Relaxed surfaces of ThVN3 (R3c)

Miller indices refer to the conventional cell with roughly a = 5.5 Å, c = 13.5 Å. A slab's termination, or an adsorbate's site, needn't be the most stable one. Unless it was free, the lattice is the bulk crystal's, which may come from another functional.

A (11-20) slab (24 N, 8 Th and 8 V atoms), relaxed in r2SCAN with the first 16 atoms held:
40
Lattice="5.5197 0 0 -0.0065 7.8083 0 0 0 26.3365" pbc="T T F"
N 5.496 1.924 11.44
V 0.239 0.169 11.788
Th 2.99 2.116 11.788
V 0.236 4.074 11.788
Th 2.986 6.02 11.788
N 5.493 5.828 12.135
N 3.935 0.23 13.004
N 1.519 3.643 12.986
N 1.175 0.23 13.333
N 4.279 3.643 13.351
N 2.733 5.828 14.202
V 2.999 0.169 14.549
Th 0.23 2.116 14.549
V 2.996 4.074 14.549
Th 0.227 6.02 14.549
N 2.736 1.924 14.896
N 1.171 0.092 8.103
N 4.624 3.925 8.11
N 2.738 5.832 8.922
Th 0.162 5.914 9.026
V 2.604 0.1 9.11
Th 0.071 1.981 9.103
V 3.179 4.049 9.081
N 2.907 1.969 9.179
N 4.5 7.597 10.086
N 1.124 4.006 10.215
N 3.923 4.112 10.706
N 1.745 7.758 10.713
N 1.163 4.112 15.631
N 4.505 7.758 15.624
N 3.884 4.006 16.122
N 1.74 7.597 16.251
V 5.364 0.1 17.227
N 0.147 1.969 17.158
Th 2.831 1.981 17.234
V 0.42 4.049 17.256
Th 2.922 5.914 17.31
N 5.498 5.832 17.414
N 3.931 0.092 18.234
N 1.864 3.925 18.227

A (11-20) slab (24 N, 8 Th and 8 V atoms), relaxed in r2SCAN with the first 16 atoms held:
40
Lattice="5.5197 0 0 -0.0065 7.8083 0 0 0 26.9953" pbc="T T F"
N 2.733 5.828 11.77
V 2.999 0.169 12.117
Th 0.23 2.116 12.117
V 2.996 4.074 12.117
Th 0.227 6.02 12.117
N 2.736 1.924 12.464
N 1.172 4.134 13.333
N 4.276 7.547 13.315
N 3.932 4.134 13.662
N 1.516 7.547 13.68
N 5.496 1.924 14.531
V 0.239 0.169 14.878
Th 2.99 2.116 14.878
V 0.236 4.074 14.878
Th 2.986 6.02 14.878
N 5.493 5.828 15.226
N 2.049 4.002 8.315
N 2.025 0.041 8.487
N 5.492 1.979 9.076
V 0.54 0.115 9.345
V 0.619 3.915 9.258
Th 3.105 2.048 9.415
N 0.068 5.899 9.44
Th 3.126 5.938 9.459
N 3.948 0.15 10.583
N 1.418 3.65 10.77
N 4.151 3.78 10.778
N 1.179 0.223 10.997
N 3.939 0.223 15.999
N 4.177 3.65 16.225
N 1.391 3.78 16.217
N 1.188 0.15 16.413
Th 0.366 5.938 17.536
V 3.3 0.115 17.65
Th 0.345 2.048 17.58
N 2.828 5.899 17.556
V 3.379 3.915 17.737
N 2.732 1.979 17.919
N 4.785 0.041 18.509
N 4.808 4.002 18.681

A (10-14) slab (48 N, 16 Th and 16 V atoms), relaxed in r2SCAN with the first 32 atoms held:
80
Lattice="9.5642 0 0 3.1855 9.0181 0 0 0 26.6594" pbc="T T F"
V 0.138 0.098 11.853
Th 6.509 1.222 11.861
V 3.326 2.352 11.853
Th 9.697 3.476 11.861
V 6.513 4.607 11.853
Th 3.32 5.731 11.861
V 9.7 6.861 11.853
Th 6.507 7.985 11.861
N 1.37 1.394 12.114
N 4.959 3.082 12.114
N 7.745 5.903 12.114
N 11.333 7.591 12.114
N 3.878 0.828 13.33
N 8.449 1.126 13.33
N 10.253 5.337 13.33
N 5.26 5.635 13.33
N 2.674 3.381 13.677
N 7.266 3.65 13.677
N 9.049 7.89 13.677
N 4.076 8.159 13.677
V 4.922 0.099 14.612
Th 1.729 1.223 14.62
V 8.11 2.354 14.612
Th 4.917 3.478 14.62
V 1.733 4.608 14.612
Th 8.104 5.732 14.62
V 4.92 6.863 14.612
Th 11.291 7.987 14.62
N 6.154 1.396 14.874
N 9.742 3.083 14.874
N 2.965 5.905 14.874
N 6.553 7.592 14.874
N 3.938 0.963 7.952
N 8.748 1.199 7.953
N 2.712 3.461 8.204
N 9.025 7.643 8.242
N 4.1 8.14 8.191
N 7.112 3.695 8.251
Th 1.636 1.323 8.601
V 8.132 2.416 9.001
Th 4.979 3.091 9.004
Th 11.153 8.21 8.964
V 7.999 8.93 8.984
Th 8.002 5.682 9.244
N 9.799 3.308 9.342
V 1.885 4.432 9.325
V 4.664 7.052 9.328
N 6.281 1.225 9.443
N 2.956 5.999 9.394
N 6.538 7.507 9.465
N 5.519 5.198 10.456
N 10.019 5.696 10.524
N 8.75 0.846 10.608
N 3.618 1.205 10.579
N 2.467 3.75 10.922
N 7.498 3.361 10.996
N 4.312 7.814 10.954
N 8.816 8.158 11.015
N 5.585 5.152 16.028
N 10.17 6.419 15.988
N 3.71 1.02 16.147
N 8.575 1.031 16.243
N 4.199 7.873 16.438
N 2.38 3.648 16.469
N 7.889 5.688 17.172
V 3.152 2.284 17.287
V 0.165 0.125 17.378
Th 6.433 7.646 17.416
Th 6.435 1.183 17.497
Th 9.621 3.408 17.519
Th 3.024 5.909 17.506
V 9.397 6.524 17.597
V 6.055 4.517 17.664
N 4.737 3.017 17.811
N 1.51 1.452 17.931
N 7.417 3.14 17.968
N 8.626 8.165 17.96
N 11.924 8.181 18.341
N 10.484 5.365 18.471
N 5.351 5.814 18.574

A (12-32) slab (36 N, 12 Th and 12 V atoms), relaxed in r2SCAN with the first 23 atoms held:
60
Lattice="7.8083 0 0 3.9111 8.7279 0 0 0 26.0985" pbc="T T F"
Th 5.697 4.582 11.303
Th 9.601 4.582 11.303
N 0.263 0.076 11.448
N 9.796 7.069 11.766
N 8.073 2.809 11.975
N 3.678 2.37 12.194
V 3.742 7.208 12.179
V 7.646 7.208 12.179
N 5.892 6.849 12.425
N 3.68 5.092 12.755
Th 1.791 1.09 13.049
Th 5.695 1.09 13.049
N 8.076 5.312 13.194
N 5.889 3.577 13.513
N 8.078 8.045 13.721
V 3.74 3.716 13.925
V 7.644 3.716 13.925
N 3.682 7.606 13.941
N 1.985 3.358 14.172
N 7.582 1.601 14.501
Th 5.7 6.326 14.796
Th 9.604 6.326 14.796
N 4.169 1.82 14.941
N 4.492 4.793 7.357
Th 5.367 2.787 7.898
N 7.291 6.896 8.202
N 4.146 1.06 8.685
N 7.457 0.715 8.782
V 3.66 5.192 8.786
V 7.839 5.454 8.897
N 9.657 5.531 8.906
N 7.123 3.626 9.136
Th 5.688 8.235 9.357
Th 9.517 8.15 9.556
N 4.049 3.668 9.71
N 4.417 6.362 9.956
N 1.867 1.912 10.13
V 7.527 1.974 10.109
V 3.55 1.881 10.346
N 7.629 5.799 10.635
N 5.911 1.663 10.727
N 7.507 8.62 11.054
N 1.965 0.086 15.343
N 4.163 4.569 15.517
V 3.8 0.233 15.67
V 7.61 0.241 15.694
N 9.79 8.638 15.825
N 7.378 4.032 15.981
N 7.564 6.876 16.303
Th 1.819 2.582 16.434
Th 5.669 2.482 16.736
N 4.532 6.797 16.936
N 9.719 5.061 17.092
N 7.978 1.214 17.207
V 3.748 5.143 17.187
V 7.908 5.383 17.225
N 3.603 0.856 17.365
N 4.37 3.833 18.065
Th 6.156 7.805 18.07
N 7.106 5.8 18.649

A (02-21) slab (60 N, 20 Th and 20 V atoms), relaxed in r2SCAN with the first 36 atoms held:
100
Lattice="9.5585 0 0 3.1912 10.5749 0 0 0 27.4603" pbc="T T F"
N 7.929 2.106 11.654
N 9.524 7.394 11.654
V 6.648 0.878 11.998
V 8.243 6.166 11.998
N 6.337 5.108 12.239
N 7.933 10.396 12.239
N 10.424 2.986 12.52
N 12.019 8.274 12.52
Th 1.861 5.207 12.585
Th 3.457 10.495 12.585
N 5.444 2.512 12.831
N 7.04 7.799 12.831
V 5.056 4.243 13.176
V 6.651 9.531 13.176
N 2.457 0.891 13.416
N 4.053 6.179 13.416
N 7.036 0.398 13.697
N 8.631 5.686 13.697
Th 8.232 3.285 13.763
Th 9.828 8.572 13.763
N 3.149 3.548 14.009
N 4.745 8.836 14.009
V 1.868 2.321 14.353
V 3.464 7.608 14.353
N 9.521 1.263 14.594
N 11.116 6.55 14.594
Th 5.045 1.362 14.94
N 5.645 4.428 14.875
Th 6.64 6.65 14.94
N 7.24 9.716 14.875
N 10.223 3.954 15.186
N 11.819 9.242 15.186
V 8.239 0.398 15.531
V 9.835 5.686 15.531
N 7.236 2.334 15.771
N 8.832 7.621 15.771
N 5.988 0.553 7.743
N 7.6 5.781 7.884
N 0.691 0.14 8.009
Th 1.665 2.183 8.183
N 4.029 3.121 8.617
N 5.753 8.446 8.594
V 4.816 1.383 8.671
V 6.369 6.664 8.675
N 1.715 4.379 8.815
Th 7.958 0.176 8.88
N 3.301 0.475 9.139
N 8.591 2.716 9.133
Th 9.604 5.983 9.09
N 10.105 8.325 9.199
V 4.859 9.794 9.232
N 5.019 5.639 9.326
V 3.411 4.631 9.515
N 3.198 9.154 10.031
N 5.679 1.568 10.218
Th 6.535 3.802 10.16
N 7.266 6.914 10.221
Th 8.043 9.111 10.241
N 1.133 1.571 10.368
N 2.404 6.44 10.448
V 11.405 8.111 10.615
V 9.411 2.762 10.742
N 8.908 4.736 11.032
N 3.647 4.119 11.226
N 10.466 10.09 11.16
N 5.433 9.543 11.346
Th 3.332 1.781 11.436
Th 4.899 7.256 11.378
Th 3.349 4.573 16.045
N 2.251 1.916 16.076
Th 5.181 10.146 16.105
N 3.959 6.939 16.208
N 9.571 10.287 16.366
N 7.859 5.041 16.471
V 6.589 3.551 16.831
V 8.295 9.071 16.828
N 4.786 2.948 17.005
N 6.404 8.036 17.036
Th 11.268 8.21 17.224
N 8.858 0.503 17.275
N 10.642 5.994 17.28
N 3.995 0.185 17.451
Th 9.718 2.826 17.451
V 4.936 7.373 17.706
V 3.35 1.662 18.165
N 3.89 8.801 18.24
N 2.523 3.728 18.263
N 9.049 8.521 18.324
N 7.191 3.022 18.385
Th 8.071 6.201 18.365
Th 6.471 0.781 18.607
N 5.599 5.934 18.567
N 1.501 1.154 18.683
V 3.371 10.498 18.817
V 1.58 5.113 18.902
N 9.488 4.617 19.273
N 4.435 1.897 19.509
Th 4.442 4.253 19.619
N 8.325 0.026 19.776
N 2.783 5.704 19.99
